Relaxed structures: VMo4

Films of VMo4 with (0001) faces were cut to different thicknesses. Each has the bulk's composition, and bare surfaces. Indices refer to the conventional cell of the ordered crystal (R-3m). On the cubic axes of the simpler crystal in which V and Mo aren't told apart, (0001) is of the type {111}. The in-plane lattice was held at the bulk's, and all atoms relaxed.

The (0001) surface of VMo4 (R-3m), 4.5 Å film, relaxed in r2SCAN:
5
Lattice="4.4051 0 0 -2.2025 3.8149 0 0 0 16.5547" pbc="T T F"
Mo 0 0 6.712
Mo 0 2.543 7.476
V 2.203 1.272 8.277
Mo 0 0 9.078
Mo 0 2.543 9.843

The (0001) surface of VMo4 (R-3m), 4.5 Å film, relaxed in PBEsol:
5
Lattice="4.3762 0 0 -2.1881 3.7899 0 0 0 16.5547" pbc="T T F"
Mo 0 0 6.722
Mo 0 2.527 7.472
V 2.188 1.263 8.277
Mo 0 0 9.082
Mo 0 2.527 9.833

The (0001) surface of VMo4 (R-3m), 8.9 Å film, relaxed in r2SCAN:
10
Lattice="4.4051 0 0 -2.2025 3.8149 0 0 0 21.0177" pbc="T T F"
Mo 0 0 6.696
Mo 0 2.543 7.411
V 2.203 1.272 8.145
Mo 0 0 9.136
Mo 0 2.543 10.005
Mo 2.203 1.272 11.013
Mo 0 0 11.882
V 0 2.543 12.872
Mo 2.203 1.272 13.606
Mo 0 0 14.322

The (0001) surface of VMo4 (R-3m), 8.9 Å film, relaxed in PBEsol:
10
Lattice="4.3762 0 0 -2.1881 3.7899 0 0 0 21.0177" pbc="T T F"
Mo 0 0 6.724
Mo 0 2.527 7.428
V 2.188 1.263 8.157
Mo 0 0 9.154
Mo 0 2.527 10.01
Mo 2.188 1.263 11.007
Mo 0 0 11.864
V 0 2.527 12.86
Mo 2.188 1.263 13.59
Mo 0 0 14.293

The (0001) surface of VMo4 (R-3m), 13.4 Å film, relaxed in r2SCAN:
15
Lattice="4.4051 0 0 -2.2025 3.8149 0 0 0 25.4807" pbc="T T F"
Mo 0 0 6.66
Mo 0 2.543 7.398
V 2.203 1.272 8.162
Mo 0 0 9.1
Mo 0 2.543 10.016
Mo 2.203 1.272 10.954
Mo 0 0 11.85
V 0 2.543 12.74
Mo 2.203 1.272 13.63
Mo 0 0 14.527
Mo 0 2.543 15.465
Mo 2.203 1.272 16.381
V 0 0 17.318
Mo 0 2.543 18.083
Mo 2.203 1.272 18.821

The (0001) surface of VMo4 (R-3m), 13.4 Å film, relaxed in PBEsol:
15
Lattice="4.3762 0 0 -2.1881 3.7899 0 0 0 25.4807" pbc="T T F"
Mo 0 0 6.707
Mo 0 2.527 7.431
V 2.188 1.263 8.187
Mo 0 0 9.136
Mo 0 2.527 10.037
Mo 2.188 1.263 10.965
Mo 0 0 11.856
V 0 2.527 12.74
Mo 2.188 1.263 13.625
Mo 0 0 14.516
Mo 0 2.527 15.444
Mo 2.188 1.263 16.345
V 0 0 17.294
Mo 0 2.527 18.05
Mo 2.188 1.263 18.774

The (0001) surface of VMo4 (R-3m), 17.9 Å film, relaxed in r2SCAN:
20
Lattice="4.4051 0 0 -2.2025 3.8149 0 0 0 29.9438" pbc="T T F"
Mo 0 0 6.632
Mo 0 2.543 7.381
V 2.203 1.272 8.144
Mo 0 0 9.076
Mo 0 2.543 9.992
Mo 2.203 1.272 10.938
Mo 0 0 11.829
V 0 2.543 12.735
Mo 2.203 1.272 13.608
Mo 0 0 14.519
Mo 0 2.543 15.425
Mo 2.203 1.272 16.335
V 0 0 17.209
Mo 0 2.543 18.115
Mo 2.203 1.272 19.006
Mo 0 0 19.952
Mo 0 2.543 20.868
V 2.203 1.272 21.8
Mo 0 0 22.563
Mo 0 2.543 23.312

The (0001) surface of VMo4 (R-3m), 17.9 Å film, relaxed in PBEsol:
20
Lattice="4.3762 0 0 -2.1881 3.7899 0 0 0 29.9438" pbc="T T F"
Mo 0 0 6.69
Mo 0 2.527 7.429
V 2.188 1.263 8.186
Mo 0 0 9.123
Mo 0 2.527 10.027
Mo 2.188 1.263 10.96
Mo 0 0 11.849
V 0 2.527 12.75
Mo 2.188 1.263 13.618
Mo 0 0 14.522
Mo 0 2.527 15.422
Mo 2.188 1.263 16.326
V 0 0 17.194
Mo 0 2.527 18.094
Mo 2.188 1.263 18.984
Mo 0 0 19.916
Mo 0 2.527 20.821
V 2.188 1.263 21.758
Mo 0 0 22.515
Mo 0 2.527 23.254
